Relaxed structures from a DFT study of these cases:
- an O vacancy with added N near the interface of amorphous HfO2 on amorphous In2O3
- an O vacancy near the interface of amorphous HfO2 on amorphous In2O3

They can include metastable forms and reference structures, such as a clean host or a free molecule. Learned potentials proposed many of the starting structures, and made any amorphous part.

A periodic cell (Hf40In52NO157, charge -1), relaxed in r2SCAN:
250
Lattice="11 0 0 0 11 0 0 0 26.2338" pbc="T T T"
O 10.886 9.496 0.014
Hf 7.719 8.148 0.21
O 5.846 9.478 0.249
Hf 5.572 5.498 0.326
O 9.527 7.149 0.256
O 10.998 4.584 0.409
O 3.889 6.471 0.529
In 9.844 0.241 0.625
O 1.074 0.839 0.567
In 1.809 5.712 0.583
O 7.74 0.87 0.739
O 2.726 3.69 0.992
O 2.803 9.682 1.114
In 5.737 0.354 1.386
In 0.77 2.923 1.424
In 4.334 8.305 1.431
O 3.786 1.28 1.591
O 6.494 7.204 1.641
O 8.673 9.336 1.665
O 9.91 1.991 1.881
In 10.726 8.33 1.905
In 7.937 2.883 2.042
O 5.579 4.62 2.102
O 1.514 7.257 2.086
In 2.129 0.156 2.45
O 6.106 2.03 2.625
In 4.19 3.078 2.698
O 1.029 4.76 2.893
O 8.276 4.762 2.968
O 0.204 10.189 3.067
O 5.631 10.161 3.202
O 1.38 1.957 3.287
In 7.493 9.177 3.334
In 6.519 5.935 3.449
O 4.255 7.5 3.397
In 10.164 5.329 3.622
O 10.035 7.45 3.738
In 2.36 6.44 3.797
In 10.283 1.417 3.905
O 8.247 2.016 4.079
O 3.502 4.512 4.178
O 7.175 7.572 4.499
O 2.689 10.557 4.486
In 6.345 0.951 4.559
O 4.356 1.998 4.632
O 10.43 3.407 4.726
In 1.571 3.607 4.673
In 4.239 9.038 4.855
O 7.915 10.448 4.914
In 0.808 9.598 5.048
O 2.244 8.043 5.283
O 6.442 4.995 5.4
In 8.324 3.564 5.546
O 1.266 5.582 5.57
In 8.976 7.502 5.65
O 10.712 0.463 5.682
O 9.261 5.474 5.685
In 4.816 3.713 5.808
In 3.215 0.861 6.124
O 5.107 10.666 6.132
O 6.7 2.371 6.213
O 1.833 2.544 6.44
O 10.376 8.885 6.459
O 4.631 7.895 6.628
In 8.99 10.531 6.66
In 2.646 6.721 6.995
In 10.771 4.941 7.076
O 4.204 5.184 7.231
In 6.042 6.325 7.16
O 7.613 7.887 7.179
O 4.224 2.318 7.428
O 9.632 3.085 7.394
In 0.334 1.565 7.531
O 1.89 10.863 7.568
In 6.016 1.368 7.88
In 5.733 9.318 7.877
O 1.621 5.029 8.131
O 7.405 10.753 8.065
O 10.128 6.498 8.322
O 10.122 0.091 8.379
In 2.978 3.57 8.536
O 7.309 5.121 8.552
O 1.722 7.698 8.569
In 0.359 9.237 8.573
O 4.709 10.941 8.976
In 8.284 7.154 9.088
O 5.957 7.632 9.086
In 8.705 3.459 9.331
O 1.523 2.111 9.353
In 2.662 0.285 9.577
O 6.657 2.352 9.604
In 0.762 6.057 9.736
O 9.565 8.869 9.685
O 10.53 4.295 9.835
In 8.624 10.789 9.996
O 4.063 3.987 10.197
In 6.055 4.508 10.197
O 1.317 9.968 10.43
O 9.36 1.769 10.629
In 5.596 0.775 10.842
O 6.676 9.962 10.837
In 0.366 2.876 11.071
O 7.943 4.239 11.239
O 7.98 7.291 11.162
O 3.499 7.425 11.204
In 5.658 7.916 11.181
O 3.611 0.967 11.35
O 1.67 4.741 11.519
O 0.444 7.144 11.457
N 5.726 5.854 11.775
In 9.691 8.267 11.819
In 3.68 5.373 11.915
In 1.982 8.605 11.872
O 9.027 10.284 12.072
In 8.279 2.585 12.408
O 6.727 1.185 12.489
O 0.987 1.605 12.745
In 7.639 5.854 12.728
O 10.252 3.674 12.838
In 3.079 2.136 12.982
In 0.228 5.515 12.969
O 4.376 3.655 13.188
O 5.801 8.7 13.218
In 7.179 10.25 13.212
In 10.486 0.014 13.323
O 0.206 9.069 13.296
O 9.494 6.79 13.43
O 3.095 9.054 13.582
O 9.266 1.589 14.008
O 7.182 3.502 14.141
O 4.015 6.091 14.243
O 1.531 4.025 14.273
O 3.643 0.995 14.612
Hf 0.123 2.684 14.602
O 6.789 6.025 14.653
O 0.8 6.508 14.734
Hf 4.52 8.11 14.741
O 8.731 9.307 14.693
Hf 5.378 4.374 14.788
In 2.228 10.429 14.841
O 6.883 0.38 15.145
O 0.497 0.569 15.137
Hf 10.43 8.042 15.126
Hf 2.423 5.541 15.539
Hf 7.918 2.246 15.591
O 9.676 3.679 15.631
O 1.173 8.86 15.754
O 6.16 8.445 15.886
O 3.572 3.884 15.958
O 3.847 9.775 16.112
Hf 4.919 0.647 16.197
O 5.888 2.633 16.257
O 9.26 6.583 16.312
O 3.323 7.217 16.373
Hf 7.144 6.856 16.467
Hf 8.075 10.111 16.481
O 9.12 0.876 16.584
O 0.875 2.467 16.617
O 5.673 5.391 16.736
O 10.053 9.464 16.921
Hf 9.404 4.766 17.282
Hf 0.067 0.771 17.392
O 1.711 5.089 17.387
Hf 2.263 8.555 17.405
O 8.032 3.27 17.451
O 6.242 10.744 17.482
O 3.655 1.199 17.633
Hf 2.559 3.154 17.644
O 7.858 8.409 17.779
O 1.523 10.452 17.889
Hf 6.229 4.008 17.994
O 0.647 7.523 18.162
O 7.653 5.634 18.255
O 4.392 3.458 18.567
O 10.595 4.47 18.806
Hf 9.897 8.646 18.795
O 8.466 10.424 18.829
O 10.077 1.572 19.043
O 1.493 1.697 18.97
Hf 6.569 9.698 19.121
O 3.165 9.066 19.227
Hf 2.918 0.183 19.37
Hf 1.201 5.848 19.378
O 5.842 7.854 19.376
O 2.124 3.918 19.648
O 3.146 6.285 19.586
O 9.077 7.192 19.906
O 4.964 10.749 19.907
Hf 0.238 2.943 20.133
O 6.137 4.477 20.088
Hf 7.155 6.411 20.206
O 10.494 9.899 20.25
Hf 8.943 0.612 20.433
Hf 4.087 3.686 20.529
Hf 4.032 7.685 20.516
O 7.206 1.805 20.599
O 0.533 7.415 20.687
O 3.663 1.72 20.797
O 7.179 10.246 21.067
O 0.284 4.919 21.202
O 1.928 10.765 21.218
O 9.584 2.498 21.346
O 8.428 5.144 21.301
Hf 5.622 0.786 21.534
O 5.492 6.657 21.515
Hf 0.853 9.107 21.73
Hf 7.45 3.495 21.831
Hf 9.907 6.538 21.84
O 1.09 2.478 22.004
O 3.196 4.734 21.995
O 7.81 7.608 21.989
O 2.803 8.069 22.061
O 5.375 2.86 22.155
O 9.334 0.125 22.379
O 10.023 8.531 22.645
O 4.265 10.928 22.731
Hf 2.476 1.067 22.823
Hf 8.053 9.562 22.882
Hf 1.319 4.451 23.032
O 6.47 4.78 23.211
O 0.644 6.457 23.239
Hf 10.239 1.793 23.285
Hf 6.511 6.799 23.376
O 6.794 0.317 23.524
O 8.211 2.764 23.507
Hf 4.448 4.402 23.621
O 6.172 8.828 23.645
O 0.82 0.601 23.827
O 3 2.825 23.822
O 1.168 9.04 23.822
O 9.197 6.288 23.892
O 10.751 3.662 24.014
O 4.582 6.436 23.982
Hf 2.641 7.312 24.015
O 2.509 5.232 24.517
Hf 5.044 10.306 24.536
Hf 10.485 7.873 24.684
O 8.593 9.02 24.802
O 3.15 0.429 24.868
O 3.54 8.915 24.914
O 9.374 1.123 25.02
Hf 7.447 1.769 25.104
In 9.405 4.769 25.34
O 6.904 6.555 25.424
O 4.986 3.889 25.516
O 5.495 1.136 25.582
O 1.294 7.387 25.616
Hf 1.797 10.086 25.562
In 3.549 2.244 25.879
O 7.852 3.595 26.18

A periodic cell (Hf40In52NO157, charge +3), relaxed in r2SCAN:
250
Lattice="11 0 0 0 11 0 0 0 26.2338" pbc="T T T"
O 10.856 9.494 0.003
Hf 7.717 8.12 0.215
Hf 5.694 5.392 0.31
O 9.527 7.156 0.277
O 5.795 9.425 0.311
O 10.943 4.569 0.443
In 1.83 5.634 0.47
O 3.961 6.326 0.501
In 9.785 0.223 0.638
O 1.022 0.827 0.576
O 7.684 0.896 0.747
O 2.685 3.636 0.989
O 2.721 9.664 1.112
In 4.187 8.219 1.269
In 5.688 0.301 1.406
In 0.719 2.876 1.396
O 3.751 1.242 1.602
O 6.584 7.066 1.587
O 8.649 9.365 1.656
In 10.771 8.292 1.837
O 9.869 1.965 1.933
In 7.879 2.824 2.022
O 1.571 7.184 2.005
O 5.613 4.522 2.096
In 2.089 0.129 2.453
O 6.074 1.959 2.68
In 4.19 3.035 2.674
O 0.982 4.695 2.908
O 0.202 10.127 3.079
O 8.187 4.637 3.152
O 1.31 1.9 3.31
O 4.315 7.441 3.32
In 7.488 9.22 3.322
O 5.603 10.174 3.32
In 6.326 6.002 3.406
In 10.123 5.311 3.521
In 2.386 6.377 3.713
O 10.076 7.425 3.683
In 10.257 1.407 3.973
O 8.23 1.945 4.103
O 3.511 4.487 4.131
O 7.134 7.586 4.455
O 2.675 10.529 4.536
In 6.33 0.932 4.597
In 1.606 3.542 4.61
O 4.297 1.982 4.676
In 4.245 9.023 4.774
O 10.427 3.406 4.882
In 0.785 9.51 5.014
O 7.9 10.395 4.986
O 2.275 7.991 5.202
In 8.137 3.696 5.273
O 6.311 5.043 5.338
O 1.346 5.541 5.536
In 8.95 7.523 5.528
O 9.213 5.501 5.619
O 10.696 0.409 5.754
In 4.755 3.688 5.82
In 3.178 0.864 6.14
O 6.65 2.45 6.216
O 5.112 10.754 6.258
O 1.833 2.566 6.456
O 10.376 8.811 6.491
O 4.628 7.943 6.624
In 8.992 10.463 6.716
In 10.809 4.743 6.776
In 2.597 6.695 6.92
In 6.007 6.358 7.008
O 7.596 7.901 7.111
O 4.145 5.202 7.216
In 0.313 1.537 7.542
O 4.198 2.354 7.567
O 1.868 10.908 7.649
O 9.829 3.054 7.651
In 5.975 1.29 7.822
In 5.706 9.327 7.886
O 7.425 10.742 8.124
O 1.434 5.031 8.185
O 9.79 5.864 8.346
O 7.199 5.101 8.416
O 1.644 7.697 8.449
O 10.091 0.02 8.542
In 2.893 3.673 8.505
In 0.475 9.371 8.583
In 8.232 7.156 8.962
O 4.707 10.874 9.094
O 6.075 7.684 9.16
O 1.505 2.168 9.339
In 9.042 4.037 9.327
In 2.71 0.384 9.616
O 6.589 2.143 9.644
In 0.485 6.308 9.563
O 9.933 8.26 9.676
In 5.988 4.147 9.763
In 8.504 0.235 10.026
O 4.069 4.394 10.108
O 1.523 9.895 10.426
O 9.325 2.192 10.623
O 10.575 4.691 10.637
O 6.749 10.068 10.905
In 5.496 0.799 10.977
In 0.445 2.848 11.021
O 7.99 6.914 11.13
O 7.573 4.527 11.154
In 5.871 8.087 11.188
O 3.905 7.316 11.291
O 3.541 1.246 11.37
O 0.837 7.034 11.522
N 7.25 5.869 11.812
In 9.93 8.289 11.758
In 2.252 8.56 11.836
O 9.214 10.319 11.81
O 1.97 4.205 11.86
In 3.729 5.372 11.985
O 6.897 1.277 12.405
In 8.268 2.831 12.451
O 0.779 1.758 12.779
In 0.396 5.452 12.89
In 2.945 2.492 13.032
O 4.636 3.762 13.067
O 6.019 8.679 13.166
O 0.382 9.178 13.218
In 7.324 10.341 13.178
O 9.841 4.131 13.271
In 10.416 0.044 13.377
O 9.676 7.071 13.408
O 3.317 9.108 13.486
In 8.249 5.64 13.872
O 9.218 1.679 13.991
O 3.849 6.109 14.076
O 7.266 3.709 14.286
O 1.468 4.034 14.358
O 3.639 1.161 14.522
O 8.913 9.601 14.503
Hf 0.051 2.703 14.697
O 6.348 6.234 14.71
Hf 4.689 8.093 14.689
In 2.336 10.518 14.685
O 0.757 6.509 14.782
Hf 5.318 4.375 14.893
Hf 10.605 8.214 15.009
O 6.886 0.384 15.098
O 0.529 0.594 15.127
Hf 2.399 5.602 15.563
Hf 7.915 2.178 15.677
O 1.331 8.967 15.65
O 9.612 3.546 15.826
O 6.366 8.583 15.809
O 3.55 3.903 15.899
O 3.976 9.801 15.946
O 8.828 6.256 16.042
Hf 4.92 0.647 16.157
O 5.879 2.635 16.219
O 3.441 7.248 16.31
Hf 8.065 10.021 16.431
O 9.145 0.795 16.565
O 0.887 2.492 16.616
Hf 6.974 6.873 16.673
O 9.984 9.173 16.786
O 5.616 5.318 16.86
Hf 0.096 0.82 17.416
Hf 9.265 4.689 17.397
O 1.778 5.1 17.403
Hf 2.291 8.565 17.363
O 6.288 10.793 17.466
O 3.61 1.142 17.57
O 7.973 3.148 17.596
Hf 2.555 3.153 17.662
O 7.856 8.362 17.803
O 1.42 10.398 17.925
Hf 6.2 3.94 18.109
O 0.696 7.507 18.065
O 7.612 5.591 18.352
O 4.377 3.341 18.592
O 10.61 4.49 18.787
Hf 9.943 8.63 18.827
O 8.526 10.382 18.777
O 1.499 1.71 18.944
O 10.074 1.595 19.036
O 3.211 9.1 19.12
Hf 6.589 9.707 19.105
O 5.838 7.842 19.278
Hf 2.921 0.182 19.37
Hf 1.214 5.857 19.36
O 2.125 3.923 19.646
O 3.14 6.328 19.557
O 9.037 7.232 19.906
O 4.97 10.727 19.912
Hf 0.226 2.956 20.146
O 6.062 4.477 20.146
Hf 7.118 6.428 20.272
O 10.482 9.93 20.266
Hf 8.947 0.599 20.425
Hf 4.019 7.74 20.47
O 7.193 1.803 20.598
Hf 4.063 3.648 20.559
O 0.471 7.458 20.584
O 3.647 1.684 20.811
O 7.208 10.232 21.038
O 0.274 4.921 21.185
O 1.918 10.752 21.191
O 8.428 5.125 21.265
O 9.574 2.484 21.355
O 5.455 6.751 21.486
Hf 5.627 0.769 21.552
Hf 0.834 9.109 21.72
Hf 7.436 3.492 21.84
Hf 9.899 6.526 21.827
O 1.084 2.471 21.987
O 3.184 4.732 21.989
O 7.797 7.569 22.019
O 2.769 8.098 22.006
O 5.357 2.83 22.181
O 9.311 0.127 22.386
O 10.004 8.519 22.63
O 4.246 10.905 22.733
Hf 2.462 1.057 22.81
Hf 8.056 9.553 22.884
Hf 1.311 4.437 23.012
O 6.426 4.818 23.15
O 0.69 6.481 23.154
Hf 10.22 1.782 23.298
Hf 6.421 6.838 23.38
O 6.775 0.343 23.513
O 8.198 2.822 23.546
Hf 4.426 4.39 23.619
O 6.154 8.861 23.639
O 0.799 0.593 23.823
O 2.976 2.815 23.807
O 1.151 9.043 23.809
O 9.278 6.255 23.896
O 4.514 6.441 23.927
O 10.767 3.643 24.022
Hf 2.599 7.313 23.965
O 2.477 5.218 24.52
Hf 5.003 10.299 24.535
Hf 10.467 7.86 24.67
O 8.58 9 24.793
O 3.12 0.422 24.857
O 3.51 8.89 24.948
O 9.327 1.137 25.039
Hf 7.394 1.766 25.089
In 9.387 4.716 25.314
O 6.908 6.554 25.367
O 4.994 3.828 25.485
Hf 1.745 10.102 25.535
O 5.462 1.089 25.601
O 1.268 7.356 25.589
In 3.528 2.224 25.865
O 7.76 3.657 26.212

A periodic cell (Hf40In52NO157, charge +4, net moment 1 μB), relaxed in r2SCAN:
250
Lattice="11 0 0 0 11 0 0 0 26.2338" pbc="T T T"
O 10.88 9.501 0.036
Hf 7.706 8.185 0.206
Hf 5.518 5.519 0.281
O 9.511 7.19 0.313
O 5.846 9.515 0.258
O 10.922 4.58 0.514
In 9.769 0.21 0.599
O 1.082 0.801 0.554
In 1.806 5.642 0.553
O 3.839 6.489 0.594
O 7.71 0.906 0.725
O 2.686 3.665 0.983
In 0.743 2.809 1.243
O 2.713 9.579 1.219
In 5.739 0.376 1.38
In 4.384 8.335 1.428
O 3.786 1.271 1.584
O 6.474 7.298 1.688
O 8.639 9.404 1.673
O 9.904 1.959 1.842
In 10.643 8.413 1.912
In 7.937 2.868 1.997
O 5.554 4.643 2.061
O 1.474 7.282 2.132
In 2.142 0.179 2.464
O 6.107 2.05 2.642
In 4.194 3.083 2.677
O 1.105 5.115 2.871
O 8.205 4.699 3.091
O 0.206 10.236 3.097
O 1.393 2.056 3.208
O 5.586 10.171 3.212
In 7.429 9.147 3.314
In 6.434 5.973 3.418
O 4.285 7.522 3.433
In 10.122 5.39 3.502
O 9.987 7.489 3.708
In 10.327 1.444 3.857
In 2.468 6.495 3.881
O 8.293 1.981 4.058
O 3.524 4.523 4.172
In 6.363 0.962 4.527
O 7.129 7.566 4.536
O 2.688 10.589 4.493
O 4.345 2.012 4.636
O 10.484 3.508 4.595
In 1.601 3.656 4.616
In 4.257 9.095 4.862
O 7.882 10.415 4.897
In 0.822 9.626 5.056
In 8.27 3.649 5.341
O 2.268 8.088 5.338
O 6.383 5.019 5.364
O 9.248 5.508 5.637
O 1.369 5.596 5.616
In 8.958 7.541 5.625
O 10.735 0.518 5.67
In 4.797 3.709 5.818
In 3.211 0.902 6.101
O 6.704 2.432 6.169
O 5.127 10.723 6.151
O 1.849 2.611 6.428
O 10.362 8.914 6.455
In 9.013 10.605 6.589
O 4.641 7.933 6.663
In 10.792 4.947 6.94
In 6.046 6.352 7.013
In 2.647 6.74 7.052
O 7.59 7.856 7.197
O 9.713 3.089 7.344
O 4.218 5.193 7.296
In 0.355 1.576 7.502
O 4.227 2.338 7.489
O 1.893 10.898 7.535
In 6.011 1.293 7.752
In 5.814 9.312 7.85
O 7.459 10.768 7.994
O 1.528 5.01 8.192
O 10.1 6.472 8.239
O 10.159 0.067 8.39
In 2.898 3.569 8.488
O 7.309 5.1 8.527
In 0.311 9.205 8.541
O 1.668 7.675 8.614
O 4.733 10.907 8.957
In 8.298 7.068 9.06
O 5.992 7.607 9.145
In 8.685 3.414 9.17
O 1.477 2.142 9.37
In 2.665 0.283 9.502
O 6.651 2.363 9.482
In 0.603 6.05 9.724
O 9.524 8.78 9.753
In 5.96 4.363 9.911
In 8.733 10.817 9.979
O 10.238 4.41 10.057
O 4.009 4.152 10.207
O 1.309 9.973 10.377
O 9.261 1.85 10.61
O 6.825 10.135 10.605
In 5.62 0.827 10.772
O 3.361 7.518 10.78
In 0.252 2.879 11.073
In 6.134 8.249 11.073
O 7.882 7.073 11.245
O 3.626 0.944 11.258
O 1.497 4.72 11.431
N 4.239 6.907 11.415
O 7.339 4.297 11.457
O 0.43 7.153 11.496
In 9.601 8.247 11.864
In 1.767 8.744 11.937
In 3.408 4.87 12.107
O 8.988 10.278 12.114
In 8.208 2.61 12.398
O 6.662 1.219 12.493
O 0.955 1.696 12.744
O 10.064 3.77 12.863
In 3.061 1.874 12.993
In 0.184 5.532 13.01
In 7.817 5.644 12.984
O 5.847 8.834 13.005
O 4.464 3.394 13.115
O 0.162 9.029 13.357
In 7.18 10.387 13.375
O 9.455 6.824 13.47
O 3.12 8.867 13.484
In 10.277 10.879 13.648
O 9.234 1.64 14.026
O 3.787 5.826 13.984
O 7.273 3.682 14.238
O 1.493 4.075 14.171
O 6.272 6.176 14.284
Hf 4.654 7.739 14.383
O 3.753 0.797 14.565
Hf 0.132 2.683 14.595
O 8.802 9.452 14.727
Hf 5.295 4.224 14.838
In 2.304 10.289 14.845
O 0.676 6.444 14.857
O 0.598 0.566 15.134
O 6.939 0.42 15.222
Hf 10.41 8.023 15.255
Hf 2.35 5.522 15.559
O 6.018 8.429 15.61
Hf 7.965 2.279 15.663
O 9.701 3.676 15.692
O 1.17 8.857 15.797
O 3.533 3.834 15.897
O 3.384 7.228 16.092
O 5.897 2.648 16.233
O 9.044 6.538 16.172
Hf 4.91 0.598 16.302
Hf 7.046 6.946 16.448
O 3.723 9.896 16.404
O 9.23 0.879 16.605
O 0.943 2.514 16.562
O 5.725 5.357 16.607
Hf 8.132 10.156 16.613
O 9.937 9.141 16.993
Hf 9.351 4.808 17.309
O 1.813 5.111 17.427
Hf 2.415 8.566 17.378
Hf 0.164 0.868 17.457
O 8.038 3.271 17.517
O 6.312 10.845 17.548
O 3.653 1.264 17.68
Hf 2.583 3.149 17.697
O 7.482 8.442 17.663
Hf 6.247 4.058 18.024
O 1.38 10.353 18.04
O 0.771 7.473 18.129
O 7.595 5.699 18.244
O 4.4 3.568 18.55
O 10.616 4.521 18.767
O 8.553 10.314 18.84
O 1.493 1.719 18.949
O 10.081 1.607 19.05
Hf 10.213 8.667 18.996
O 3.189 9.04 19.246
Hf 6.577 9.696 19.169
Hf 2.923 0.162 19.416
Hf 1.251 5.866 19.385
O 5.816 7.888 19.49
O 3.196 6.268 19.638
O 2.128 3.917 19.67
O 9.055 7.317 19.859
O 4.961 10.757 19.916
Hf 0.223 2.992 20.149
O 6.157 4.512 20.095
Hf 7.154 6.456 20.246
Hf 8.953 0.616 20.445
O 10.552 10.031 20.409
Hf 4.096 3.733 20.538
O 7.216 1.829 20.597
O 0.486 7.558 20.621
Hf 4.034 7.686 20.597
O 3.678 1.753 20.775
O 7.201 10.273 21.069
O 0.292 4.988 21.184
O 1.992 10.769 21.237
O 9.585 2.533 21.349
O 8.459 5.187 21.284
Hf 5.626 0.825 21.53
O 5.494 6.644 21.584
Hf 7.479 3.525 21.825
Hf 0.891 9.164 21.844
Hf 9.905 6.597 21.859
O 1.093 2.52 21.999
O 3.206 4.762 22.016
O 7.83 7.621 22.006
O 5.385 2.899 22.147
O 2.788 8.075 22.13
O 9.284 0.186 22.408
O 10.029 8.571 22.694
O 4.273 10.964 22.739
Hf 2.486 1.104 22.83
Hf 8.053 9.597 22.906
Hf 1.322 4.488 23.028
O 6.504 4.79 23.236
O 0.643 6.497 23.224
Hf 10.245 1.817 23.285
Hf 6.541 6.805 23.415
O 6.791 0.339 23.528
O 8.235 2.812 23.514
Hf 4.476 4.405 23.614
O 6.18 8.838 23.664
O 0.811 0.578 23.759
O 3.022 2.837 23.827
O 9.193 6.31 23.916
O 1.181 9.027 23.911
O 10.79 3.678 24.054
O 4.615 6.418 24.088
Hf 2.655 7.313 24.086
O 2.493 5.236 24.541
Hf 5.042 10.325 24.529
Hf 10.476 7.881 24.726
O 8.599 9.06 24.831
O 3.132 0.422 24.881
O 9.376 1.162 25.027
O 3.553 8.913 24.992
Hf 7.437 1.792 25.076
In 9.389 4.749 25.325
O 4.977 3.888 25.519
O 6.916 6.571 25.471
O 5.485 1.153 25.57
Hf 1.81 10.079 25.61
O 1.269 7.339 25.668
In 3.574 2.244 25.862
O 7.838 3.612 26.183

A periodic cell (Hf40In52NO157, charge +4, net moment 1 μB), relaxed in r2SCAN:
250
Lattice="11 0 0 0 11 0 0 0 26.2338" pbc="T T T"
O 10.863 9.47 0.015
Hf 7.702 8.131 0.194
Hf 5.572 5.458 0.311
O 9.507 7.153 0.299
O 5.829 9.473 0.266
O 10.94 4.546 0.477
In 1.826 5.598 0.473
In 9.771 0.189 0.609
O 1.054 0.769 0.558
O 3.871 6.41 0.567
O 7.701 0.881 0.733
O 2.685 3.625 0.977
O 2.692 9.543 1.194
In 0.734 2.789 1.258
In 5.724 0.336 1.387
In 4.349 8.275 1.376
O 3.772 1.23 1.587
O 6.469 7.193 1.635
O 8.63 9.363 1.662
O 9.886 1.942 1.867
In 10.649 8.355 1.88
In 7.914 2.84 2.019
O 5.57 4.575 2.089
O 1.461 7.168 2.079
In 2.118 0.135 2.454
O 6.095 1.997 2.659
In 4.183 3.034 2.685
O 1.075 5.027 2.878
O 8.198 4.668 3.115
O 0.191 10.182 3.075
O 1.371 2.015 3.21
O 5.578 10.16 3.247
In 7.436 9.177 3.314
In 6.416 5.944 3.431
O 4.273 7.49 3.396
In 10.115 5.352 3.534
O 10.043 7.459 3.713
In 2.455 6.444 3.845
In 10.309 1.437 3.888
O 8.268 1.962 4.097
O 3.516 4.485 4.161
O 7.156 7.553 4.466
O 2.661 10.562 4.504
In 6.34 0.942 4.568
In 1.594 3.615 4.618
O 4.338 1.976 4.665
O 10.466 3.477 4.657
In 4.229 9.063 4.837
In 0.781 9.574 5.031
O 7.848 10.39 4.954
O 2.246 8.049 5.291
In 8.236 3.638 5.373
O 6.368 5.005 5.399
O 1.349 5.568 5.595
In 8.949 7.523 5.584
O 10.71 0.478 5.685
O 9.231 5.491 5.656
In 4.775 3.677 5.831
In 3.179 0.87 6.13
O 6.683 2.403 6.222
O 5.09 10.695 6.197
O 1.827 2.542 6.387
O 10.345 8.877 6.471
O 4.611 7.888 6.641
In 9 10.571 6.63
In 10.796 4.908 6.933
In 2.623 6.721 7.014
In 5.997 6.297 7.103
O 7.537 7.852 7.117
O 4.174 5.166 7.258
O 9.711 3.086 7.427
In 0.341 1.573 7.519
O 4.19 2.313 7.547
O 1.867 10.888 7.603
In 5.994 1.315 7.845
In 5.76 9.303 7.807
O 7.425 10.742 8.071
O 1.553 4.984 8.17
O 10.096 6.401 8.265
O 10.137 0.028 8.417
In 3.011 3.654 8.608
O 7.308 5.125 8.634
O 1.689 7.676 8.598
In 0.393 9.26 8.558
In 8.291 7.138 8.936
O 4.701 10.86 9.049
O 6.036 7.688 9.163
O 1.506 2.195 9.346
In 8.749 3.493 9.287
In 2.657 0.365 9.567
O 6.621 2.327 9.601
In 0.666 6.053 9.698
O 9.496 8.723 9.792
In 8.641 10.756 9.978
O 10.373 4.41 10.143
In 6.101 4.35 10.194
O 4.131 4.496 10.186
O 1.371 9.968 10.405
O 9.329 1.794 10.586
In 5.548 0.807 10.845
O 6.707 10.024 10.826
In 0.359 2.868 11.068
In 5.427 8.348 11.06
O 7.906 6.892 11.179
O 3.588 1.273 11.258
O 3.596 7.387 11.29
O 7.732 4.174 11.437
O 1.691 4.698 11.489
O 0.519 7.153 11.452
N 6.762 6.536 11.576
In 9.764 8.295 11.878
In 1.984 8.648 11.871
In 3.583 5.428 12.03
O 9.009 10.287 12.074
In 8.219 2.37 12.342
O 6.6 1.136 12.554
O 0.96 1.796 12.769
In 3.062 2.313 13.021
O 4.539 3.791 13.026
O 10.069 3.936 13.017
In 0.394 5.564 12.963
O 5.752 8.742 13.109
O 0.241 9.058 13.302
In 7.157 10.236 13.276
In 8.297 5.193 13.355
O 9.574 6.858 13.408
O 3.132 9.157 13.496
In 10.275 10.862 13.65
O 9.291 1.649 13.996
O 4.024 6.141 14.116
O 7.249 3.445 14.153
O 1.612 4.053 14.208
O 3.684 1.087 14.568
Hf 0.143 2.736 14.605
O 6.807 5.939 14.581
O 8.84 9.418 14.649
Hf 4.513 8.181 14.716
Hf 5.418 4.328 14.835
O 0.833 6.492 14.794
In 2.272 10.514 14.794
O 0.538 0.626 15.143
O 6.943 0.378 15.159
Hf 10.5 8.033 15.206
Hf 2.484 5.562 15.57
Hf 7.971 2.214 15.67
O 9.649 3.683 15.668
O 6.253 8.453 15.701
O 1.236 8.923 15.713
O 3.618 3.885 15.885
O 3.906 9.813 16.023
Hf 4.943 0.67 16.195
O 5.926 2.65 16.232
O 9.213 6.531 16.233
O 3.384 7.258 16.311
Hf 7.146 6.86 16.459
Hf 8.091 10.085 16.525
O 9.193 0.833 16.574
O 0.904 2.538 16.579
O 5.689 5.39 16.706
O 10.029 9.294 16.9
Hf 9.38 4.766 17.336
Hf 0.138 0.848 17.423
O 1.808 5.104 17.389
Hf 2.279 8.571 17.401
O 8.041 3.234 17.52
O 6.26 10.747 17.472
O 3.662 1.2 17.604
Hf 2.588 3.156 17.668
O 7.78 8.383 17.743
O 1.511 10.448 17.892
Hf 6.249 4.024 18.028
O 0.69 7.506 18.103
O 7.649 5.644 18.249
O 4.412 3.465 18.552
O 10.642 4.487 18.781
O 8.505 10.381 18.798
O 1.513 1.724 18.927
Hf 9.962 8.635 18.86
O 10.094 1.587 19.04
Hf 6.575 9.69 19.132
O 3.194 9.078 19.186
Hf 2.942 0.18 19.39
Hf 1.234 5.857 19.383
O 5.838 7.86 19.388
O 2.146 3.921 19.646
O 3.164 6.305 19.586
O 9.048 7.223 19.901
O 4.975 10.744 19.908
Hf 0.245 2.958 20.148
O 6.136 4.49 20.09
Hf 7.139 6.424 20.241
O 10.511 9.934 20.273
Hf 8.951 0.607 20.429
Hf 4.1 3.686 20.534
Hf 4.035 7.708 20.527
O 7.215 1.804 20.595
O 0.493 7.459 20.622
O 3.674 1.719 20.78
O 7.205 10.239 21.051
O 0.295 4.927 21.186
O 1.942 10.757 21.199
O 9.591 2.493 21.348
O 8.447 5.138 21.277
Hf 5.637 0.788 21.543
O 5.474 6.671 21.525
Hf 7.47 3.494 21.832
Hf 9.906 6.536 21.842
Hf 0.856 9.113 21.752
O 1.101 2.476 21.991
O 3.204 4.726 21.998
O 7.81 7.58 22.009
O 2.783 8.078 22.06
O 5.384 2.858 22.151
O 9.32 0.127 22.377
O 10.02 8.523 22.651
O 4.26 10.924 22.728
Hf 2.473 1.058 22.821
Hf 8.056 9.556 22.884
Hf 1.325 4.439 23.018
O 6.473 4.785 23.195
O 0.67 6.461 23.203
Hf 10.24 1.776 23.287
Hf 6.48 6.803 23.388
O 6.787 0.326 23.507
O 8.23 2.799 23.527
Hf 4.461 4.377 23.611
O 6.168 8.832 23.647
O 0.811 0.572 23.799
O 3.014 2.801 23.814
O 1.164 9.015 23.847
O 9.237 6.263 23.909
O 10.791 3.634 24.041
O 4.564 6.413 23.999
Hf 2.63 7.297 24.013
O 2.491 5.206 24.53
Hf 5.026 10.297 24.525
Hf 10.474 7.849 24.692
O 8.588 9.005 24.804
O 3.128 0.391 24.882
O 9.354 1.117 25.022
O 3.535 8.883 24.959
Hf 7.426 1.765 25.082
In 9.39 4.705 25.313
O 6.898 6.54 25.422
O 4.983 3.857 25.508
O 5.48 1.114 25.573
O 1.277 7.339 25.633
Hf 1.785 10.045 25.573
In 3.568 2.212 25.856
O 7.818 3.598 26.196
